Relaxed structures from a DFT study of the gas-phase oxidative addition RhCl(CO)2 + CH3CH2I → Rh(C2H5)ClI(CO)2

They can include metastable forms and fragments. Learned potentials proposed many of the starting structures.

A free molecule (4 C, 1 Cl, 5 H, 1 I, 2 O and 1 Rh atoms, singlet), relaxed in ωB97X-D3(BJ):
14
pbc="F F F"
Rh 0.623 0.43 -1.061
C -0.491 -0.725 0.225
H 0.06 -1.671 0.311
H -1.432 -0.874 -0.322
C -0.723 -0.086 1.574
H -1.274 0.863 1.489
H 0.217 0.078 2.121
H -1.342 -0.769 2.184
C 0.866 1.913 0.211
O 1.024 2.786 0.905
C 0.462 -1.022 -2.343
O 0.361 -1.867 -3.083
Cl -1.254 1.471 -1.924
I 2.905 -0.529 -0.286

The reactants' complex (4 C, 1 Cl, 5 H, 1 I, 2 O and 1 Rh atoms, singlet), relaxed in ωB97X-D3(BJ):
14
pbc="F F F"
Rh -1.597 -0.06 -0.894
C -3.077 0.938 -0.372
O -3.984 1.554 -0.056
C -2.204 -0.193 -2.657
O -2.546 -0.295 -3.735
Cl 0.243 -1.29 -1.6
C 2.236 0.413 0.855
H 2.252 1.329 1.464
H 1.916 0.66 -0.167
H 3.262 0.013 0.802
C 1.332 -0.646 1.452
H 1.588 -0.913 2.485
H 1.264 -1.543 0.827
I -0.684 0.033 1.597
